Relaxed structures from a DFT study of these cases:
- the reaction Hf(C2H5)2* + Cl* + C2H6(g) → Hf(C2H5)3* + HCl(g) at a top Hf atom (originally bonded to 4 O and 3 Cl) on chlorinated monoclinic HfO2(-111), with 9.2 Cl per nm²
- the reaction Hf(C2H5)3* + Cl* → Hf vacancy + HfCl(C2H5)3(g) at a top Hf atom (originally bonded to 4 O and 3 Cl) on chlorinated monoclinic HfO2(-111), with 9.2 Cl per nm²
- the reaction Hf* + 4 Cl* → Hf vacancy + HfCl4(g) at a top Hf atom (originally bonded to 4 O and 3 Cl) on chlorinated monoclinic HfO2(-111), with 9.2 Cl per nm²
- the reaction Hf* + 4 Cl* + 3 C2H6(g) → Hf vacancy + HfCl(C2H5)3(g) + 3 HCl(g) at a top Hf atom (originally bonded to 4 O and 3 Cl) on chlorinated monoclinic HfO2(-111), with 9.2 Cl per nm²
- a top Hf atom (originally bonded to 4 O and 3 Cl) carrying 2 C2H5 (the surface has 2 Cl fewer) on chlorinated monoclinic HfO2(-111), with 9.2 Cl per nm²
- a top Hf atom (originally bonded to 4 O and 3 Cl) carrying 3 C2H5 (the surface has 3 Cl fewer) on chlorinated monoclinic HfO2(-111), with 9.2 Cl per nm²

They can include metastable forms and reference structures, such as a clean host or a free molecule. Learned potentials proposed many of the starting structures, and made any amorphous part.

A slab (6 C, 21 Cl, 15 H, 36 Hf and 60 O atoms), relaxed in r2SCAN+rVV10 with the first 42 atoms held:
138
Lattice="11.8704 0 0 -4.9449 11.0328 0 0 0 30" pbc="T T F"
Cl 4.511 2.11 6
Cl -1.092 5.788 6.001
Cl 5.171 9.465 6
Cl -0.351 2.509 6.469
Cl 5.913 6.187 6.468
Cl 0.31 9.863 6.469
Cl 7.944 3.608 6.684
Cl 2.34 7.286 6.684
Cl -3.265 10.963 6.684
Cl 7.888 0.628 6.99
Cl 2.283 4.305 6.99
Cl -3.322 7.982 6.99
O 10.39 0.469 8.192
Hf 9.594 2.335 8.177
O 4.785 4.146 8.191
Hf 3.989 6.012 8.177
O -0.821 7.824 8.192
Hf -1.616 9.69 8.177
Hf 3.752 2.41 8.281
Hf -1.853 6.087 8.281
Hf 4.413 9.765 8.281
O 4.139 0.48 8.472
O -1.466 4.158 8.473
O 4.799 7.835 8.473
Hf 6.124 0.074 8.667
Hf 0.519 3.752 8.666
Hf 6.784 7.429 8.666
O 1.78 2.051 8.759
O 8.045 5.729 8.76
O 2.44 9.406 8.759
Hf 0.452 0.42 8.874
Hf 6.717 4.098 8.874
Hf 1.112 7.775 8.874
O 5.896 2.092 9.122
O 0.29 5.77 9.121
O 6.556 9.447 9.121
O -0.585 2.196 9.509
O 5.681 5.873 9.509
O 0.076 9.551 9.509
O 8.383 2.891 9.671
O 2.777 6.569 9.671
O -2.828 10.246 9.671
O 3.759 2.906 10.414
O -1.848 6.572 10.352
O 4.432 10.285 10.375
O 1.028 3.836 10.736
O 7.266 7.54 10.73
O 6.614 0.236 10.772
O 0.232 0.283 10.991
O 6.494 3.965 10.962
O 0.878 7.645 11
Hf -0.112 5.679 11.232
Hf 6.095 9.35 11.243
Hf 5.421 2.079 11.313
O 4.201 0.41 11.499
O -1.369 4.073 11.507
O 4.849 7.758 11.486
Hf -0.25 2.281 11.635
Hf 5.94 5.963 11.638
Hf 0.39 9.67 11.645
Hf 8.552 3.501 11.655
Hf -2.672 10.816 11.68
O 4.013 5.365 11.807
Hf 2.899 7.163 11.771
O -1.544 9.025 11.835
Hf 8.381 0.104 11.923
O 9.675 1.702 11.867
Hf -2.826 7.418 11.889
Hf 2.804 3.763 12.013
O 1.8 1.785 12.324
O 8.029 5.463 12.274
O 2.416 9.217 12.277
O 1.582 5.563 12.504
O -3.998 9.255 12.501
O 7.276 2.059 12.554
O -1.142 6.521 12.779
O 4.554 2.948 12.923
O 5.126 10.141 12.854
O 5.992 6.194 13.62
O -0.14 2.642 13.673
O 0.469 10.183 13.693
O 3.085 7.259 13.82
O -2.346 10.846 13.787
O 7.975 0.08 13.981
O 8.957 3.783 13.96
O -3.221 7.283 14.005
O 2.413 3.703 14.136
Hf 1.585 1.594 14.43
Hf 7.576 5.459 14.359
Hf 2.232 9.056 14.454
O 0.227 0.015 14.598
Hf 7.822 2.064 14.618
O 0.809 7.503 14.591
Hf -3.513 9.308 14.584
Hf 1.992 5.718 14.698
Hf -1.056 6.925 14.697
O 6.481 3.745 14.775
Hf 5.103 10.566 14.776
O -0.124 5.078 14.909
O 9.766 1.49 14.987
Hf 4.426 3.46 15.033
O 3.534 1.607 15.103
O -1.579 8.846 15.073
Hf -1.225 3.422 15.162
Hf -0.709 10.71 15.213
O 3.799 5.276 15.605
O 3.775 9.355 15.589
Cl 6.441 8.496 15.866
Cl 6.151 1.236 16.2
Cl -2.593 5.947 16.433
Cl 0.567 2.515 16.642
Cl 0.826 9.388 16.733
H 6.55 5.079 16.823
Cl -2.763 10.627 16.834
Cl 8.762 3.005 16.955
Cl 1.478 6.04 17.174
Cl 4.036 3.118 17.506
H 6.635 6.672 17.587
C 6.246 5.659 17.715
H 3.977 8.523 17.651
Hf 4.025 5.789 17.842
C 3.976 7.878 18.54
H 7.984 5.067 18.933
C 6.89 5.035 18.96
H 4.97 8.02 18.999
H 6.598 3.99 19.083
H 1.891 8.177 19.128
C 2.895 8.348 19.521
H 1.825 3.817 19.573
H 2.97 9.417 19.746
C 3.618 5.023 19.876
H 6.577 5.568 19.861
H 4.298 4.191 20.087
H 1.491 5.455 20.12
C 2.184 4.617 20.227
H 3.939 5.849 20.529
H 2.959 7.814 20.472
H 2.094 4.254 21.256

A slab (6 C, 21 Cl, 15 H, 36 Hf and 60 O atoms), relaxed in r2SCAN+rVV10 with the first 42 atoms held:
138
Lattice="11.8704 0 0 -4.9449 11.0328 0 0 0 30" pbc="T T F"
Cl 4.511 2.11 6
Cl -1.092 5.788 6.001
Cl 5.171 9.465 6
Cl -0.351 2.509 6.469
Cl 5.913 6.187 6.468
Cl 0.31 9.863 6.469
Cl 7.944 3.608 6.684
Cl 2.34 7.286 6.684
Cl -3.265 10.963 6.684
Cl 7.888 0.628 6.99
Cl 2.283 4.305 6.99
Cl -3.322 7.982 6.99
O 10.39 0.469 8.192
Hf 9.594 2.335 8.177
O 4.785 4.146 8.191
Hf 3.989 6.012 8.177
O -0.821 7.824 8.192
Hf -1.616 9.69 8.177
Hf 3.752 2.41 8.281
Hf -1.853 6.087 8.281
Hf 4.413 9.765 8.281
O 4.139 0.48 8.472
O -1.466 4.158 8.473
O 4.799 7.835 8.473
Hf 6.124 0.074 8.667
Hf 0.519 3.752 8.666
Hf 6.784 7.429 8.666
O 1.78 2.051 8.759
O 8.045 5.729 8.76
O 2.44 9.406 8.759
Hf 0.452 0.42 8.874
Hf 6.717 4.098 8.874
Hf 1.112 7.775 8.874
O 5.896 2.092 9.122
O 0.29 5.77 9.121
O 6.556 9.447 9.121
O -0.585 2.196 9.509
O 5.681 5.873 9.509
O 0.076 9.551 9.509
O 8.383 2.891 9.671
O 2.777 6.569 9.671
O -2.828 10.246 9.671
O 3.757 2.898 10.421
O -1.83 6.568 10.35
O 4.426 10.296 10.406
O 1.034 3.842 10.743
O 7.268 7.545 10.733
O 6.62 0.247 10.781
O 0.222 0.281 10.988
O 6.492 3.947 10.969
O 0.877 7.643 10.998
Hf -0.103 5.672 11.236
Hf 5.418 2.073 11.315
Hf 6.075 9.361 11.28
O 4.187 0.406 11.483
O -1.371 4.065 11.488
O 4.842 7.761 11.46
Hf -0.25 2.282 11.633
Hf 5.941 5.957 11.617
Hf 0.377 9.683 11.628
Hf 8.56 3.482 11.655
Hf 2.906 7.165 11.742
Hf -2.686 10.82 11.673
O 4.011 5.365 11.787
O -1.546 9.021 11.841
O 9.681 1.693 11.882
Hf -2.82 7.412 11.871
Hf 8.396 0.089 11.982
Hf 2.815 3.754 12.045
O 8.052 5.446 12.241
O 1.776 1.779 12.314
O 2.384 9.244 12.272
O 1.596 5.568 12.52
O -3.996 9.27 12.495
O 7.291 2.035 12.598
O -1.142 6.466 12.799
O 4.54 2.906 12.932
O 5.121 10.117 12.934
O 6.033 6.236 13.562
O -0.172 2.662 13.68
O 0.451 10.221 13.688
O 3.056 7.342 13.766
O -2.372 10.879 13.789
O 8.992 3.798 13.975
O -3.195 7.292 13.958
O 7.999 0.042 14.084
O 2.302 3.635 14.141
Hf 7.593 5.476 14.314
Hf 1.583 1.629 14.434
Hf 2.14 9.044 14.403
O 0.761 7.529 14.532
Hf 7.828 2.087 14.645
Hf -3.529 9.317 14.559
O -4.761 11.025 14.645
Hf 2.049 5.742 14.66
Hf -1.094 6.931 14.709
O 6.528 3.777 14.795
Hf 5.089 10.579 14.931
O 9.761 1.503 15.032
O 3.919 5.3 15.038
O -1.595 8.865 15.026
Hf 4.463 3.48 15.065
O -0.124 5.143 15.141
O 3.481 1.617 15.212
Hf -1.203 3.435 15.183
Hf -0.749 10.746 15.207
Cl 6.421 8.266 15.683
O 3.678 9.213 15.674
Cl 6.156 1.248 16.222
Cl 9.064 6.086 16.453
Cl 0.587 2.51 16.669
Cl 0.677 9.408 16.749
Cl -2.805 10.537 16.852
H 11.038 0.235 16.996
Cl 8.798 3.086 16.989
Cl 2.318 6.71 17.059
Cl 4.244 3.54 17.472
H 5.258 6.176 17.496
C 5.347 10.663 17.533
Hf 4.147 8.689 17.603
H 9.546 0.361 17.873
C 5.352 6.959 18.261
H 6.421 7.191 18.339
H 7.085 9.701 18.447
C 6.119 10.102 18.745
H 2.378 10.337 18.839
C 2.877 9.445 19.247
H 1.079 8.207 19.276
H 5.618 9.277 19.289
H 3.793 6.085 19.517
H 6.269 10.861 19.515
C 4.831 6.416 19.598
H 5.407 5.549 19.934
C 1.845 8.568 19.964
H 3.58 9.841 19.996
H 4.877 7.162 20.4
H 2.31 7.69 20.416
H 1.335 9.113 20.763

A slab (6 C, 21 Cl, 15 H, 36 Hf and 60 O atoms), relaxed in r2SCAN+rVV10 with the first 42 atoms held:
138
Lattice="11.8704 0 0 -4.9449 11.0328 0 0 0 30" pbc="T T F"
Cl 4.511 2.11 6
Cl -1.092 5.788 6.001
Cl 5.171 9.465 6
Cl -0.351 2.509 6.469
Cl 5.913 6.187 6.468
Cl 0.31 9.863 6.469
Cl 7.944 3.608 6.684
Cl 2.34 7.286 6.684
Cl -3.265 10.963 6.684
Cl 7.888 0.628 6.99
Cl 2.283 4.305 6.99
Cl -3.322 7.982 6.99
O 10.39 0.469 8.192
Hf 9.594 2.335 8.177
O 4.785 4.146 8.191
Hf 3.989 6.012 8.177
O -0.821 7.824 8.192
Hf -1.616 9.69 8.177
Hf 3.752 2.41 8.281
Hf -1.853 6.087 8.281
Hf 4.413 9.765 8.281
O 4.139 0.48 8.472
O -1.466 4.158 8.473
O 4.799 7.835 8.473
Hf 6.124 0.074 8.667
Hf 0.519 3.752 8.666
Hf 6.784 7.429 8.666
O 1.78 2.051 8.759
O 8.045 5.729 8.76
O 2.44 9.406 8.759
Hf 0.452 0.42 8.874
Hf 6.717 4.098 8.874
Hf 1.112 7.775 8.874
O 5.896 2.092 9.122
O 0.29 5.77 9.121
O 6.556 9.447 9.121
O -0.585 2.196 9.509
O 5.681 5.873 9.509
O 0.076 9.551 9.509
O 8.383 2.891 9.671
O 2.777 6.569 9.671
O -2.828 10.246 9.671
O -1.849 6.573 10.348
O 3.759 2.903 10.414
O 4.434 10.279 10.375
O 1.026 3.835 10.735
O 7.264 7.54 10.733
O 6.616 0.236 10.772
O 0.233 0.285 10.991
O 6.492 3.963 10.962
O 0.877 7.645 10.999
Hf -0.116 5.679 11.23
Hf 6.097 9.35 11.244
Hf 5.423 2.078 11.314
O 4.203 0.411 11.498
O -1.37 4.07 11.509
O 4.852 7.756 11.5
Hf -0.25 2.281 11.637
Hf 5.938 5.957 11.637
Hf 0.39 9.67 11.648
Hf 8.551 3.499 11.657
Hf -2.67 10.822 11.68
O 4.007 5.364 11.796
Hf 2.897 7.163 11.773
O -1.544 9.029 11.839
Hf 8.384 0.102 11.921
O 9.675 1.702 11.868
Hf -2.825 7.42 11.886
Hf 2.803 3.763 12.008
O 1.799 1.789 12.326
O 8.026 5.462 12.273
O 2.413 9.217 12.279
O 1.577 5.563 12.499
O -3.992 9.265 12.498
O 7.275 2.058 12.558
O -1.151 6.516 12.774
O 4.553 2.947 12.927
O 5.135 10.144 12.853
O 5.963 6.125 13.624
O -0.142 2.63 13.68
O 0.467 10.198 13.698
O 3.077 7.256 13.822
O -2.342 10.873 13.794
O 7.992 0.071 13.971
O 8.957 3.781 13.964
O -3.225 7.278 13.991
O 2.41 3.711 14.132
Hf 1.591 1.602 14.437
Hf 7.576 5.449 14.362
O 0.786 7.509 14.542
Hf 2.218 9.056 14.455
O 0.224 0.016 14.621
Hf 7.824 2.055 14.623
Hf -3.519 9.315 14.578
Hf 1.958 5.726 14.685
Hf -1.078 6.928 14.694
O 6.485 3.728 14.805
Hf 5.092 10.551 14.781
O -0.149 5.078 14.9
O 9.764 1.48 15.009
Hf 4.426 3.487 15.03
O -1.586 8.855 15.046
O 3.541 1.635 15.164
Hf -1.228 3.41 15.168
Hf -0.71 10.717 15.223
O 3.751 5.29 15.637
O 3.754 9.345 15.598
Cl 6.408 8.41 15.74
Cl 6.227 1.124 16.197
Cl -2.63 5.982 16.439
Cl 0.596 2.539 16.647
Cl 0.761 9.33 16.75
Cl -2.78 10.598 16.839
H 6.536 5.245 16.909
Cl 8.762 3.029 16.96
Cl 1.405 6.108 17.14
Cl 4.378 3.187 17.507
C 6.204 5.771 17.831
Hf 3.965 5.862 17.797
H 6.583 6.794 17.756
H 4.56 9.727 17.792
H 5.952 8.912 18.515
C 4.887 9.123 18.642
C 4.068 7.843 18.733
H 3.011 8.092 18.926
C 6.848 5.097 19.046
H 7.942 5.116 19.017
H 6.545 4.052 19.141
H 2.576 4.071 19.343
H 4.787 9.746 19.536
C 3.143 4.958 19.655
H 4.377 7.32 19.666
H 6.547 5.609 19.965
H 1.424 6.232 20.104
H 4.019 4.554 20.189
C 2.282 5.785 20.614
H 2.842 6.605 21.067
H 1.884 5.175 21.431

A slab (6 C, 21 Cl, 15 H, 36 Hf and 60 O atoms), relaxed in r2SCAN+rVV10 with the first 42 atoms held:
138
Lattice="11.8704 0 0 -4.9449 11.0328 0 0 0 30" pbc="T T F"
Cl 4.511 2.11 6
Cl -1.092 5.788 6.001
Cl 5.171 9.465 6
Cl -0.351 2.509 6.469
Cl 5.913 6.187 6.468
Cl 0.31 9.863 6.469
Cl 7.944 3.608 6.684
Cl 2.34 7.286 6.684
Cl -3.265 10.963 6.684
Cl 7.888 0.628 6.99
Cl 2.283 4.305 6.99
Cl -3.322 7.982 6.99
O 10.39 0.469 8.192
Hf 9.594 2.335 8.177
O 4.785 4.146 8.191
Hf 3.989 6.012 8.177
O -0.821 7.824 8.192
Hf -1.616 9.69 8.177
Hf 3.752 2.41 8.281
Hf -1.853 6.087 8.281
Hf 4.413 9.765 8.281
O 4.139 0.48 8.472
O -1.466 4.158 8.473
O 4.799 7.835 8.473
Hf 6.124 0.074 8.667
Hf 0.519 3.752 8.666
Hf 6.784 7.429 8.666
O 1.78 2.051 8.759
O 8.045 5.729 8.76
O 2.44 9.406 8.759
Hf 0.452 0.42 8.874
Hf 6.717 4.098 8.874
Hf 1.112 7.775 8.874
O 5.896 2.092 9.122
O 0.29 5.77 9.121
O 6.556 9.447 9.121
O -0.585 2.196 9.509
O 5.681 5.873 9.509
O 0.076 9.551 9.509
O 8.383 2.891 9.671
O 2.777 6.569 9.671
O -2.828 10.246 9.671
O 3.769 2.905 10.372
O -1.869 6.603 10.394
O 4.442 10.275 10.418
O 6.638 0.197 10.747
O 1.003 3.86 10.734
O 7.275 7.549 10.763
O 0.23 0.281 10.999
O 6.49 3.963 10.966
O 0.886 7.653 10.997
Hf 5.469 2.001 11.234
Hf -0.2 5.716 11.28
Hf 6.103 9.378 11.311
O 4.843 7.753 11.427
O 4.211 0.413 11.484
O -1.419 4.08 11.479
Hf 5.961 5.973 11.541
Hf -0.274 2.299 11.634
Hf 8.528 3.453 11.674
Hf 2.905 7.184 11.729
Hf 0.402 9.664 11.652
Hf -2.68 10.834 11.691
O 9.669 1.678 11.836
O 4.044 5.362 11.822
O -1.541 9.058 11.822
Hf 2.78 3.76 11.923
Hf 8.421 0.055 12.009
Hf -2.77 7.455 12.008
O 1.766 1.831 12.3
O 7.956 5.504 12.316
O 2.443 9.198 12.293
O 7.236 1.947 12.513
O 1.574 5.585 12.479
O -3.952 9.289 12.552
O 4.532 2.862 12.819
O -1.12 6.535 12.896
O 5.153 10.126 12.958
O -0.166 2.77 13.645
O 0.503 10.099 13.655
O 8.868 3.599 13.776
O 3.043 7.255 13.793
O -2.332 11.01 13.796
O 2.526 3.751 14.036
Cl 5.747 6.615 13.975
O -3.221 7.33 14.138
O 3.06 11.028 14.125
Hf 1.487 1.686 14.438
Hf 7.872 5.345 14.379
Hf 1.882 5.708 14.54
Hf 2.205 9.028 14.484
O 0.219 0.07 14.63
Hf 7.644 2.008 14.642
O 6.485 3.885 14.697
Hf -3.44 9.372 14.668
Hf 4.547 3.176 14.763
O 0.879 7.5 14.938
O -1.478 8.955 14.928
O 9.711 1.579 14.964
O 0.055 5.094 15.013
Hf 5.123 10.672 15.011
O 5.716 1.47 15.051
Hf -1.112 6.947 15.083
Hf -0.673 10.917 15.144
Hf -1.344 3.53 15.155
O 3.3 1.745 15.42
O 9.495 5.295 15.487
O 3.768 9.219 15.785
Cl 6.682 8.523 16.132
Cl 3.759 5.127 16.237
Cl 0.479 2.612 16.631
Cl 0.988 9.974 16.712
Cl 8.325 3 16.892
Cl -2.631 10.563 16.866
H 1.692 7.086 17.405
Cl 10.338 0.097 17.471
Cl -1.236 7.17 17.457
Hf 3.772 9.036 17.93
C 2.362 7.336 18.241
H 3.031 6.474 18.361
H 5.576 7.096 18.605
H 7.626 0.409 18.742
H 7.28 8.97 18.826
C 5.331 8.042 19.113
C 2.856 10.507 19.291
H 0.738 8.214 19.411
C 1.515 7.456 19.52
C 6.602 8.706 19.64
H 1.864 10.128 19.567
H 1.013 6.516 19.769
H 4.693 7.736 19.964
H 6.378 9.628 20.179
H 9.59 0.205 20.313
H 7.154 8.055 20.324
H 2.124 7.737 20.385
C 3.675 10.799 20.555
H 3.865 9.894 21.139
H 8.108 0.47 21.218

A slab (6 C, 21 Cl, 15 H, 36 Hf and 60 O atoms), relaxed in r2SCAN+rVV10 with the first 42 atoms held:
138
Lattice="11.8704 0 0 -4.9449 11.0328 0 0 0 30" pbc="T T F"
Cl 4.511 2.11 6
Cl -1.092 5.788 6.001
Cl 5.171 9.465 6
Cl -0.351 2.509 6.469
Cl 5.913 6.187 6.468
Cl 0.31 9.863 6.469
Cl 7.944 3.608 6.684
Cl 2.34 7.286 6.684
Cl -3.265 10.963 6.684
Cl 7.888 0.628 6.99
Cl 2.283 4.305 6.99
Cl -3.322 7.982 6.99
O 10.39 0.469 8.192
Hf 9.594 2.335 8.177
O 4.785 4.146 8.191
Hf 3.989 6.012 8.177
O -0.821 7.824 8.192
Hf -1.616 9.69 8.177
Hf 3.752 2.41 8.281
Hf -1.853 6.087 8.281
Hf 4.413 9.765 8.281
O 4.139 0.48 8.472
O -1.466 4.158 8.473
O 4.799 7.835 8.473
Hf 6.124 0.074 8.667
Hf 0.519 3.752 8.666
Hf 6.784 7.429 8.666
O 1.78 2.051 8.759
O 8.045 5.729 8.76
O 2.44 9.406 8.759
Hf 0.452 0.42 8.874
Hf 6.717 4.098 8.874
Hf 1.112 7.775 8.874
O 5.896 2.092 9.122
O 0.29 5.77 9.121
O 6.556 9.447 9.121
O -0.585 2.196 9.509
O 5.681 5.873 9.509
O 0.076 9.551 9.509
O 8.383 2.891 9.671
O 2.777 6.569 9.671
O -2.828 10.246 9.671
O 3.772 2.926 10.358
O -1.88 6.597 10.419
O 4.451 10.287 10.382
O 6.625 0.202 10.735
O 0.994 3.858 10.726
O 7.29 7.544 10.759
O 0.233 0.27 10.998
O 6.497 3.986 10.966
O 0.879 7.648 10.999
Hf 5.463 2.008 11.23
Hf -0.195 5.71 11.272
Hf 6.118 9.368 11.274
O 4.843 7.762 11.387
O 4.205 0.405 11.466
O -1.418 4.086 11.498
Hf -0.278 2.294 11.627
Hf 5.972 5.978 11.568
Hf 8.513 3.499 11.713
Hf 2.914 7.195 11.717
Hf 0.396 9.656 11.654
Hf -2.673 10.809 11.694
O -1.543 9.032 11.832
Hf 8.394 0.095 11.934
O 9.664 1.704 11.866
Hf 2.781 3.767 11.908
O 4.063 5.365 11.863
Hf -2.791 7.421 12.045
O 1.774 1.824 12.272
O 2.462 9.209 12.261
O 7.942 5.517 12.4
O 7.228 1.992 12.469
O 1.57 5.57 12.457
O -3.947 9.249 12.579
O 4.492 2.833 12.806
O -1.119 6.52 12.93
O 5.165 10.175 12.874
O -0.175 2.752 13.644
O 0.512 10.104 13.639
O 3.032 7.23 13.758
O -2.288 10.977 13.797
O 8.895 3.609 13.873
O 8.024 0.087 14.007
O 2.518 3.739 14.022
Cl 5.817 6.818 13.955
O -3.187 7.314 14.261
Hf 1.536 1.681 14.392
O 0.266 0.098 14.522
O 6.441 3.889 14.542
Hf 1.888 5.708 14.518
Hf 2.254 9.04 14.463
Hf 7.635 2.009 14.643
Hf 7.827 5.368 14.575
Hf 4.532 3.18 14.747
Hf -3.414 9.391 14.698
Hf 5.123 10.653 14.827
O 5.708 1.477 14.991
O 0.053 5.07 15.005
Hf -1.081 6.921 15.043
O 0.898 7.48 14.956
O -1.442 8.932 14.965
O 9.698 1.558 15.241
Hf -1.289 3.48 15.177
Hf -0.619 10.906 15.155
O 3.317 1.725 15.415
O 3.877 9.271 15.494
O 9.514 5.227 15.725
Cl 3.657 5.136 16.262
Cl 6.579 9.045 16.298
Cl 0.541 2.474 16.596
Cl 1.131 10.005 16.676
Cl 6.869 5.96 16.846
Cl -2.522 10.539 16.908
Cl 7.858 2.765 17.007
Cl -0.986 7.174 17.494
H -0.216 4.44 18.15
Hf 8.915 5.361 18.235
H 10.459 2.073 18.71
C -1.111 4.241 18.745
H -3.306 7.985 18.89
H 5.833 3.941 18.951
C -1.058 2.854 19.388
H -1.024 5.009 19.555
C 8.631 7.107 19.551
H -0.047 2.577 19.701
H 8.081 3.156 19.72
C 7.828 4.219 19.788
C 6.302 4.369 19.842
H 5.989 5.415 19.896
H 7.617 6.96 19.951
H 10.175 2.808 20.271
H -1.26 7.588 20.328
H 5.867 3.861 20.708
H 8.264 4.569 20.736
C -2.27 7.396 20.698
H -2.568 8.27 21.286
H -2.209 6.551 21.389

A slab (6 C, 21 Cl, 15 H, 36 Hf and 60 O atoms), relaxed in r2SCAN+rVV10 with the first 42 atoms held:
138
Lattice="11.8704 0 0 -4.9449 11.0328 0 0 0 30" pbc="T T F"
Cl 4.511 2.11 6
Cl -1.092 5.788 6.001
Cl 5.171 9.465 6
Cl -0.351 2.509 6.469
Cl 5.913 6.187 6.468
Cl 0.31 9.863 6.469
Cl 7.944 3.608 6.684
Cl 2.34 7.286 6.684
Cl -3.265 10.963 6.684
Cl 7.888 0.628 6.99
Cl 2.283 4.305 6.99
Cl -3.322 7.982 6.99
O 10.39 0.469 8.192
Hf 9.594 2.335 8.177
O 4.785 4.146 8.191
Hf 3.989 6.012 8.177
O -0.821 7.824 8.192
Hf -1.616 9.69 8.177
Hf 3.752 2.41 8.281
Hf -1.853 6.087 8.281
Hf 4.413 9.765 8.281
O 4.139 0.48 8.472
O -1.466 4.158 8.473
O 4.799 7.835 8.473
Hf 6.124 0.074 8.667
Hf 0.519 3.752 8.666
Hf 6.784 7.429 8.666
O 1.78 2.051 8.759
O 8.045 5.729 8.76
O 2.44 9.406 8.759
Hf 0.452 0.42 8.874
Hf 6.717 4.098 8.874
Hf 1.112 7.775 8.874
O 5.896 2.092 9.122
O 0.29 5.77 9.121
O 6.556 9.447 9.121
O -0.585 2.196 9.509
O 5.681 5.873 9.509
O 0.076 9.551 9.509
O 8.383 2.891 9.671
O 2.777 6.569 9.671
O -2.828 10.246 9.671
O 3.768 2.906 10.371
O -1.869 6.604 10.394
O 4.443 10.275 10.418
O 6.639 0.196 10.747
O 1.003 3.86 10.734
O 7.275 7.55 10.763
O 0.23 0.282 10.998
O 6.491 3.963 10.967
O 0.886 7.653 10.998
Hf 5.469 2.001 11.233
Hf -0.2 5.716 11.279
Hf 6.103 9.378 11.311
O 4.842 7.753 11.425
O 4.211 0.414 11.484
O -1.419 4.08 11.478
Hf 5.96 5.973 11.542
Hf -0.275 2.299 11.634
Hf 8.528 3.454 11.673
Hf 2.905 7.185 11.729
Hf 0.403 9.665 11.655
Hf -2.679 10.836 11.691
O 9.669 1.678 11.836
O 4.045 5.363 11.826
O -1.54 9.059 11.823
Hf 2.779 3.76 11.923
Hf 8.421 0.053 12.009
Hf -2.77 7.456 12.008
O 1.765 1.831 12.3
O 7.957 5.506 12.316
O 2.445 9.198 12.295
O 7.237 1.946 12.512
O 1.573 5.583 12.479
O -3.952 9.291 12.553
O 4.529 2.86 12.816
O -1.12 6.535 12.896
O 5.154 10.126 12.957
O -0.165 2.772 13.645
O 0.505 10.102 13.656
O 8.868 3.599 13.774
O 3.042 7.251 13.791
O -2.332 11.013 13.797
O 2.524 3.751 14.036
Cl 5.755 6.632 13.975
O -3.22 7.335 14.141
O 3.064 11.027 14.128
Hf 1.486 1.686 14.44
Hf 7.872 5.347 14.377
Hf 1.882 5.707 14.539
Hf 2.211 9.026 14.489
O 0.217 0.071 14.634
Hf 7.645 2.01 14.639
O 6.483 3.89 14.685
Hf -3.435 9.377 14.667
Hf 4.547 3.176 14.758
O 0.879 7.503 14.941
O -1.473 8.96 14.928
O 5.716 1.475 15.044
O 9.71 1.58 14.967
O 0.057 5.096 15.018
Hf 5.116 10.667 15.011
Hf -1.112 6.95 15.081
Hf -0.668 10.919 15.147
Hf -1.345 3.53 15.153
O 3.3 1.746 15.42
O -2.373 5.297 15.483
O 3.777 9.195 15.777
Cl 6.687 8.543 16.143
Cl 3.77 5.127 16.228
Cl 0.469 2.604 16.635
Cl 1.012 10.008 16.719
Cl 8.313 3.014 16.884
Cl -2.625 10.565 16.869
H 1.701 7.16 17.326
Cl 10.257 0.1 17.478
Cl -1.262 7.187 17.45
Hf 3.846 8.958 17.952
C 2.336 7.34 18.207
H 2.996 6.463 18.282
H 5.798 7.023 18.462
H 7.215 9.081 18.931
C 5.403 7.866 19.045
H 8.192 1.288 19.274
H 0.739 8.191 19.431
H 0.85 6.443 19.549
C 1.442 7.357 19.455
H 1.933 10.146 19.463
C 3.024 10.179 19.582
C 6.542 8.666 19.685
H 4.791 7.402 19.837
C 8.403 0.536 20.037
H 9.476 0.58 20.235
H 6.161 9.508 20.27
H 2.037 7.456 20.366
H 7.147 8.053 20.359
H 3.229 9.45 20.389
H 7.889 0.846 20.953

A molecule (6 C, 1 Cl, 15 H and 1 Hf atoms), relaxed in r2SCAN+rVV10:
23
pbc="F F F"
Hf -0.572 0.604 0.558
Cl -1.402 1.896 2.329
C -0.197 1.817 -1.221
C 1.11 2.617 -1.11
H -0.175 1.162 -2.103
H -1.045 2.498 -1.376
H 1.98 1.961 -1.024
H 1.111 3.269 -0.232
H 1.281 3.259 -1.98
C -1.94 -1.018 0.035
C -1.862 -2.173 1.046
H -1.705 -1.375 -0.978
H -2.965 -0.627 -0.015
H -0.868 -2.625 1.067
H -2.571 -2.975 0.819
H -2.083 -1.835 2.062
C 1.331 -0.375 0.997
C 1.723 -1.19 -0.246
H 2.109 0.363 1.233
H 1.253 -1.027 1.876
H 1.823 -0.56 -1.135
H 2.68 -1.706 -0.122
H 0.982 -1.96 -0.48

A molecule (6 C, 1 Cl, 15 H and 1 Hf atoms), relaxed in r2SCAN+rVV10:
23
pbc="F F F"
Hf 0.323 0.525 -0.56
Cl 1.57 1.931 -1.959
C 0.258 -1.502 -1.382
C 1.309 -1.844 -2.445
H 0.349 -2.187 -0.524
H -0.756 -1.67 -1.776
H 2.324 -1.683 -2.075
H 1.195 -1.22 -3.334
H 1.249 -2.887 -2.77
C 1.251 0.487 1.428
C 0.611 1.455 2.433
H 1.259 -0.535 1.832
H 2.307 0.754 1.278
H -0.425 1.187 2.651
H 0.604 2.482 2.058
H 1.142 1.474 3.39
C -1.73 1.175 -0.278
C -2.109 -0.072 0.538
H -2.38 1.321 -1.14
H -1.769 2.082 0.332
H -1.23 -0.629 0.932
H -2.658 -0.799 -0.059
H -2.694 0.155 1.431
